Relaxed surfaces of CaBeO2 (P3121)

Miller indices refer to the conventional cell with roughly a = 5.0 Å, c = 5.7 Å. A slab's termination, or an adsorbate's site, needn't be the most stable one. Unless it was free, the lattice is the bulk crystal's, which may come from another functional.

A (01-12) slab (15 Be, 15 Ca and 30 O atoms), relaxed in r2SCAN:
60
Lattice="5.0435 0 0 0 10.4355 0 0 0 26.6931" pbc="T T F"
O 3.062 3.705 7.726
O 0.482 0.394 7.983
Ca 1.71 2.148 8.431
Be 4.166 4.356 8.49
O 4.092 5.987 8.524
Ca 1.845 5.377 8.606
Be 4.272 10.343 8.592
O 4.045 8.752 8.689
Ca 1.732 9.217 8.698
Be 4.634 7.348 8.861
O 0.325 3.812 9.362
O 3.205 0.584 9.537
O 0.881 7.269 9.784
O 2.724 4.297 10.478
Be 1.358 3.644 10.767
Be 2.165 0.565 10.947
Ca 4.054 2.455 10.907
O 1.406 9.573 10.947
O 1.426 1.971 10.98
Ca 4.282 5.724 10.977
Ca 4.161 9.222 11.065
Be 1.43 7.894 11.2
O 2.84 7.468 11.792
O 0.575 4.229 12.04
O 3.244 0.442 12.272
O 0.304 7.697 12.477
Be 3.891 7.228 13.107
Ca 1.581 2.431 13.322
O 3.869 2.742 13.298
Be 4.602 4.177 13.347
Ca 1.751 9.394 13.347
O 3.869 5.611 13.395
Ca 1.581 5.923 13.371
Be 3.891 1.126 13.586
O 0.304 0.656 14.216
O 3.244 7.912 14.421
O 0.575 4.125 14.653
O 2.84 0.885 14.901
Be 1.43 0.46 15.494
Ca 4.161 9.567 15.628
Ca 4.282 2.63 15.716
O 1.426 6.383 15.713
Be 2.165 7.788 15.746
O 1.406 9.216 15.746
Ca 4.054 5.899 15.786
Be 1.358 4.71 15.926
O 2.724 4.056 16.216
O 0.881 1.084 16.909
O 3.205 7.769 17.156
O 0.325 4.542 17.331
Be 4.634 1.006 17.832
Ca 1.732 9.572 17.995
O 4.045 10.037 18.004
Ca 1.845 2.977 18.087
Be 4.272 8.446 18.101
O 4.092 2.366 18.169
Be 4.166 3.997 18.203
Ca 1.71 6.205 18.262
O 0.482 7.96 18.71
O 3.062 4.648 18.968

A (10-10) slab (9 Be, 9 Ca and 18 O atoms), relaxed in r2SCAN with the first 14 atoms held:
36
Lattice="5.0435 0 0 0 5.7087 0 0 0 27.7916" pbc="T T F"
Ca 1.643 1.903 11.546
O 2.848 4.024 11.878
Be 1.413 4.757 11.944
Be 3.935 2.854 12.471
O 0.326 3.588 12.537
Ca 4.164 0 12.869
O 1.443 0.218 13.182
O 3.275 2.121 13.747
Be 2.218 0.951 14.391
Ca 1.758 3.806 14.391
O 3.275 5.491 15.036
O 1.443 1.685 15.601
Ca 4.164 1.903 15.914
O 0.326 4.024 16.246
O 0.348 4.169 7.723
Be 4.006 4.687 7.912
O 2.801 3.774 8.235
Be 1.374 3.227 8.329
Ca 1.655 0.163 8.502
O 3.919 0.274 8.803
O 0.869 2.149 9.368
Be 4.716 0.964 9.981
Ca 4.288 3.747 10.072
O 0.749 5.499 10.654
O 3.988 1.697 11.228
Be 3.923 4.758 16.319
Be 1.445 2.852 16.837
O 2.866 3.593 16.905
Ca 1.611 5.702 17.223
O 3.937 0.227 17.549
O 0.837 2.136 18.134
Be 4.668 0.919 18.811
Ca 4.381 3.777 18.752
O 0.723 5.486 19.39
O 3.903 1.835 19.875
Ca 1.752 1.556 20.108

A (01-11) slab (18 Be, 18 Ca and 36 O atoms), relaxed in r2SCAN with the first 26 atoms held:
72
Lattice="7.6175 0 0 3.3392 9.5182 0 0 0 25.4267" pbc="T T F"
O 8.484 4.243 10.979
O 10.154 9.002 10.979
Be 4.094 2.411 11.414
Be 5.764 7.17 11.414
Ca 6.096 4.138 11.57
Ca 7.766 8.897 11.57
O 5.671 1.827 11.686
O 7.34 6.586 11.686
O 3.032 1.263 11.807
O 4.701 6.022 11.807
Be 6.657 0.659 12.201
Be 8.327 5.418 12.201
O 3.918 3.625 12.596
O 5.587 8.384 12.596
O 0.54 0.954 12.717
O 2.209 5.713 12.717
Ca 1.651 3.025 12.833
Ca 3.321 7.784 12.833
Be 2.136 0.426 12.989
Be 3.805 5.185 12.989
O 7.47 4.599 13.424
O 9.14 9.358 13.424
Ca 4.67 1.843 13.936
Ca 6.34 6.602 13.936
O 2.536 0.985 14.448
O 4.206 5.744 14.448
O 6.723 7.692 7.447
Ca 4.638 7.518 8.022
O 2.482 0.634 8.085
Be 0.97 0.912 8.245
Ca 2.72 2.865 8.161
O 3.992 5.109 8.164
Be 2.514 5.664 8.234
Be 6.966 9.002 8.174
O 9.03 4.653 8.406
O 10.878 9.374 8.444
Be 4.979 4.257 8.994
O 9.962 6.962 9.022
O 8.308 2.224 9.056
Ca 7.55 6.538 9.096
O 6.461 4.21 9.236
O 8.227 9.147 9.164
Be 9.782 8.525 9.34
Ca 6.091 1.573 9.417
Be 8.054 3.812 9.414
O 4.172 3.178 9.907
O 5.66 7.776 10
Ca 1.38 0.202 10.546
Ca 2.907 5.212 10.582
Be 9.041 8.674 14.895
Be 7.432 3.9 14.98
Ca 9.393 5.682 14.955
O 1.448 3.357 15.13
Ca 7.837 0.885 15.19
O 8.023 7.5 15.219
O 3.027 8.025 15.205
O 6.384 2.721 15.373
Be 4.162 7.02 15.441
Be 2.443 2.094 15.688
O 5.577 0.33 16.145
O 5.495 7.165 16.137
Be 5.379 1.85 16.206
O 3.975 2.5 16.183
O 7.253 5.07 16.18
Ca 4.833 4.657 16.39
Be 7.063 6.676 16.549
Ca 6.579 9.218 16.657
O 1.626 1.455 16.92
O 2.77 5.53 17.036
Ca 1.336 3.788 17.332
Ca 9.585 7.669 17.383
O 7.541 7.441 17.813

A (11-21) slab (30 Be, 30 Ca and 60 O atoms), relaxed in r2SCAN with the first 46 atoms held:
120
Lattice="7.6175 0 0 2.4002 14.3138 0 0 0 26.5535" pbc="T T F"
O 0.875 1.651 11.14
O 5.884 8.808 11.14
O 6 2.608 11.217
O 3.392 9.765 11.217
Ca 1.164 6.375 11.488
Ca 6.173 13.532 11.488
Be 4.501 2.181 11.629
Be 1.892 9.338 11.629
Be 7.596 3.002 11.662
Be 4.988 10.159 11.662
O 3.644 3.568 12.123
O 8.653 10.725 12.123
Ca 6.792 0.578 12.362
Be 3.607 5.151 12.431
Ca 4.183 7.735 12.362
Be 8.616 12.307 12.431
O 5.184 5.558 12.931
O 2.575 12.715 12.931
Ca 2.27 1.884 13.025
Ca 7.279 9.041 13.025
O 4.658 1.285 13.069
O 2.049 8.442 13.069
O 7.709 3.004 13.271
O 5.1 10.161 13.271
O 2.545 5.813 13.447
O 7.554 12.97 13.447
O 7.67 6.771 13.523
O 5.061 13.928 13.523
Ca 5.442 3.381 13.794
Ca 2.834 10.538 13.794
Be 6.17 6.344 13.936
Be 3.562 13.501 13.936
Be 4.257 0.008 13.969
Be 1.649 7.165 13.969
O 0.305 0.574 14.43
O 5.314 7.73 14.43
Be 7.886 2.156 14.738
Ca 0.844 4.74 14.669
Be 5.277 9.313 14.738
Ca 5.853 11.897 14.669
O 1.844 2.564 15.237
O 6.853 9.721 15.237
Ca 3.94 6.047 15.332
Ca 8.949 13.204 15.332
O 6.327 5.447 15.375
O 3.719 12.604 15.375
O 2.52 9.777 7.921
Ca 5.859 6.916 7.971
Be 2.706 11.213 8.142
Ca 3.085 13.861 8.096
Be 5.457 4.235 8.166
O 6.867 4.455 8.156
O 4.169 11.786 8.292
Ca 1.561 7.998 8.444
Ca 4.01 0.748 8.508
O 6.242 0.459 8.602
O 1.761 1.593 8.616
O 3.865 7.277 8.643
O 6.761 8.795 8.612
O 4.213 4.447 8.786
O 9.281 12.168 8.771
O 1.705 5.698 9.004
O 6.674 12.948 9.02
Ca 4.477 9.481 9.094
Ca 7.291 2.29 9.215
Be 7.865 5.251 9.34
Be 3.24 6.045 9.346
Be 8.266 13.307 9.326
Be 5.199 12.405 9.353
Ca 7.568 10.768 9.835
O 6.925 6.497 9.894
Ca 2.504 3.571 10.024
O 4.313 13.709 10.016
Be 6.951 8.152 10.133
Be 1.946 0.966 10.158
O 3.522 1.424 10.608
O 8.526 8.531 10.625
O 7.971 4.234 10.687
O 5.404 11.394 10.692
Ca 5.59 4.887 10.825
Ca 2.979 12.035 10.793
O 3.434 5.91 10.963
O 8.441 13.178 10.983
O 1.842 7.172 15.569
O 6.792 14.284 15.555
O 4.216 9.946 15.729
O 6.813 2.918 15.827
O 9.316 10.933 15.877
O 4.28 3.79 15.98
Ca 7.209 7.503 15.967
Ca 2.079 0.308 16.065
Be 2.712 3.364 16.326
Be 7.809 10.535 16.28
Be 3.332 11.249 16.293
Be 5.856 4.329 16.351
O 1.926 4.762 16.822
O 6.963 11.882 16.799
Ca 4.976 1.703 17.022
Be 1.984 6.33 17.114
Ca 2.557 8.853 17.134
Be 6.948 13.483 17.127
O 3.71 6.67 17.579
O 8.603 13.834 17.562
Ca 5.546 10.223 17.653
O 2.841 2.521 17.845
O 5.82 5.075 17.835
O 7.971 9.695 17.848
Ca 7.978 3.129 17.852
Be 5.278 6.579 17.896
O 3.419 10.99 17.891
O 8.67 7.191 18.015
O 6.086 7.899 18.033
O 5.901 14.293 17.962
O 0.978 0.767 18.127
Be 7.058 0.662 18.287
Be 2.479 1.04 18.328
Be 7.606 8.223 18.283
Ca 9.022 11.746 18.275
Ca 3.781 4.472 18.375
O 6.351 1.952 18.679

A (11-22) slab (18 Be, 18 Ca and 36 O atoms), relaxed in r2SCAN with the first 28 atoms held:
72
Lattice="7.6175 0 0 0 8.7355 0 0 0 26.1925" pbc="T T F"
O 3.982 6.222 11.083
Be 2.386 6.815 11.123
Ca 6.043 2.845 11.295
O 6.339 7.526 11.29
O 0.604 3.723 12.033
Ca 2.871 4.368 12.012
O 7.438 1.21 12.261
Be 6.375 0 12.356
O 4.799 0.645 12.374
Be 3.812 1.92 12.383
Ca 7.469 5.89 12.555
O 1.986 6.881 12.684
O 2.313 1.854 12.973
Be 0.717 2.447 13.013
O 4.669 3.158 13.18
Ca 4.373 7.213 13.185
Ca 1.201 0 13.901
O 6.552 8.091 13.923
Be 4.706 4.368 14.246
O 5.768 5.577 14.151
O 3.129 5.012 14.264
Be 2.143 6.288 14.273
Ca 5.799 1.522 14.445
O 0.316 2.514 14.574
O 0.643 6.222 14.863
Be 6.664 6.815 14.903
Ca 2.704 2.845 15.075
O 3 7.526 15.069
Ca 1.963 2.637 7.645
O 1.826 7.405 7.764
O 3.732 3.784 8.296
O 3.192 1.162 8.541
Ca 5.875 4.436 8.459
Be 2.096 8.688 8.578
O 0.55 0.838 8.691
Ca 3.131 5.992 8.749
Be 7.196 1.967 8.907
O 5.418 6.646 8.888
O 5.698 2.062 9.138
O 0.362 3.353 9.15
Be 4.071 2.422 9.164
Ca 0.082 7.326 9.244
Ca 4.575 8.701 10.051
O 2.31 8.136 10.229
Be 0.407 4.44 10.437
O 1.442 5.628 10.37
Be 5.495 6.274 10.502
O 6.44 4.953 10.576
Ca 1.625 1.475 10.737
O 3.692 2.505 10.788
O 4.907 3.743 15.832
Ca 7.152 4.32 15.787
O 4.059 1.139 15.89
Be 2.987 0.049 16.082
O 1.445 0.691 16.163
Be 0.427 1.916 16.165
Ca 4.14 5.847 16.247
O 6.263 6.994 16.451
O 6.588 1.835 16.683
Be 5.143 2.55 16.92
Ca 1.056 7.223 16.917
O 1.37 3.31 16.993
Ca 5.306 0.157 17.692
Be 1.321 4.675 17.785
O 3.053 8.195 17.826
O 7.55 5.363 17.921
O 2.512 5.662 17.906
Be 6.269 6.185 17.855
Ca 2.533 1.718 18.17
O 4.537 2.221 18.288
Be 3.462 6.793 18.425
O 4.971 6.557 18.551

A (02-21) slab (36 Be, 36 Ca and 72 O atoms), relaxed in r2SCAN with the first 50 atoms held:
144
Lattice="10.0869 0 0 -2.5217 12.2244 0 0 0 27.2583" pbc="T T F"
Be -0.304 2.449 11.589
Be 4.739 2.449 11.589
Be 1.413 6.69 12.023
Be 6.456 6.69 12.023
O 2.848 5.981 12.223
O 7.891 5.981 12.223
O 3.964 3.566 12.457
O 9.008 3.566 12.457
Ca -0.879 7.909 12.547
Ca 4.164 7.909 12.547
O 0.753 1.587 12.609
O 5.796 1.587 12.609
O -1.769 10.204 12.609
O 3.275 10.204 12.609
Ca 1.758 12.008 12.609
Ca 6.801 12.008 12.609
Ca 1.643 3.882 12.671
Ca 6.686 3.882 12.671
O 1.443 8.225 12.761
O 6.486 8.225 12.761
O 0.326 5.81 12.995
O 5.37 5.81 12.995
Be 3.935 5.101 13.195
Be 8.978 5.101 13.195
Be 2.218 9.342 13.629
Be 7.261 9.342 13.629
Be 1.413 1.358 14.063
Be 6.456 1.358 14.063
O 2.848 0.649 14.263
O 7.891 0.649 14.263
O 1.443 10.459 14.497
O 6.486 10.459 14.497
Ca 4.164 2.577 14.587
Ca 9.208 2.577 14.587
O 3.275 4.872 14.649
O 8.318 4.872 14.649
Ca 1.758 6.676 14.649
Ca 6.801 6.676 14.649
O 3.275 8.48 14.649
O 8.318 8.48 14.649
Ca -0.879 10.774 14.711
Ca 4.164 10.774 14.711
O 1.443 2.893 14.801
O 6.486 2.893 14.801
O 0.326 0.478 15.035
O 5.37 0.478 15.035
Be 1.413 11.993 15.235
Be 6.456 11.993 15.235
Be 2.218 4.01 15.669
Be 7.261 4.01 15.669
Be 2.113 0.939 7.973
O 0.33 4.569 8.201
O 5.376 4.563 8.239
O 1.299 2.048 8.275
Be -1.022 5.204 8.287
Be 4.003 5.188 8.285
O 3.132 0.024 8.408
Ca 8.876 2.145 8.389
Ca 1.578 6.496 8.445
O 6.569 2.119 8.468
Ca 6.648 6.501 8.499
Ca 4.615 10.544 8.53
O 6.095 12.128 8.464
Ca 4.384 2.439 8.619
O 0.716 8.632 8.585
O 5.778 8.634 8.567
Ca -0.702 10.275 8.613
O -1.153 6.696 8.668
O 3.851 6.671 8.696
O 2.87 4.256 8.811
O 7.928 4.362 8.899
Be 1.362 3.615 8.962
Be 6.527 3.626 9.003
Be -0.336 7.789 9.525
Be 4.674 7.85 9.461
Be 6.575 12.023 9.931
Be 1.433 12.009 9.979
O 2.868 11.326 10.085
O -2.103 11.329 10.233
O -1.119 8.891 10.427
O 3.952 8.914 10.424
Ca 6.72 1.044 10.462
Ca 1.62 1.082 10.575
O 0.829 3.323 10.566
O 5.773 3.345 10.588
O 0.735 6.896 10.577
O 5.784 6.905 10.584
Ca 1.675 9.18 10.592
Ca 6.659 9.187 10.634
O 3.966 1.325 10.656
O 9.045 1.348 10.684
Ca -0.704 5.08 10.656
Ca 4.323 5.135 10.667
O 0.367 11.122 10.897
O 5.384 11.14 10.908
Be 3.936 10.432 11.12
Be -1.105 10.442 11.17
Be -1.104 8.242 16.087
Be 3.933 8.251 16.142
O 5.381 7.54 16.353
O 0.369 7.567 16.361
Ca 1.786 1.346 16.592
Ca 6.875 1.359 16.602
O 1.444 5.136 16.601
O 6.525 5.111 16.573
Ca 6.663 9.494 16.617
O 3.25 3.114 16.673
O 8.395 3.137 16.689
Ca -0.901 5.375 16.683
Ca 1.667 9.508 16.676
O 0.731 11.784 16.678
O 5.789 11.782 16.678
Ca 4.202 5.414 16.792
O -1.122 9.797 16.83
O 3.95 9.766 16.838
O 7.985 7.354 17.021
O 2.866 7.357 17.179
Be 1.43 6.676 17.278
Be 6.58 6.655 17.328
Be -0.354 10.912 17.732
Be 4.682 10.81 17.807
Be 4.008 2.831 18.261
Be 8.927 2.846 18.292
O 5.402 2.073 18.364
O 0.355 2.235 18.444
O -1.198 12.044 18.537
Ca 1.871 4.038 18.645
Ca -0.717 8.413 18.646
O 3.892 11.959 18.619
Ca 4.627 8.124 18.73
O 5.804 10.02 18.682
O 0.682 10.08 18.687
O 4.061 4.338 18.787
O 0.601 6.434 18.849
O 6.109 6.548 18.798
Ca 1.606 12.199 18.787
Ca 6.617 12.167 18.786
Ca 6.363 4.305 18.864
Be 6.549 1.234 18.973
Be 1.475 1.296 18.973
O 2.854 1.908 19.035
O 7.898 1.878 19.039
O 8.849 4.414 18.984
Be -0.421 5.521 19.285
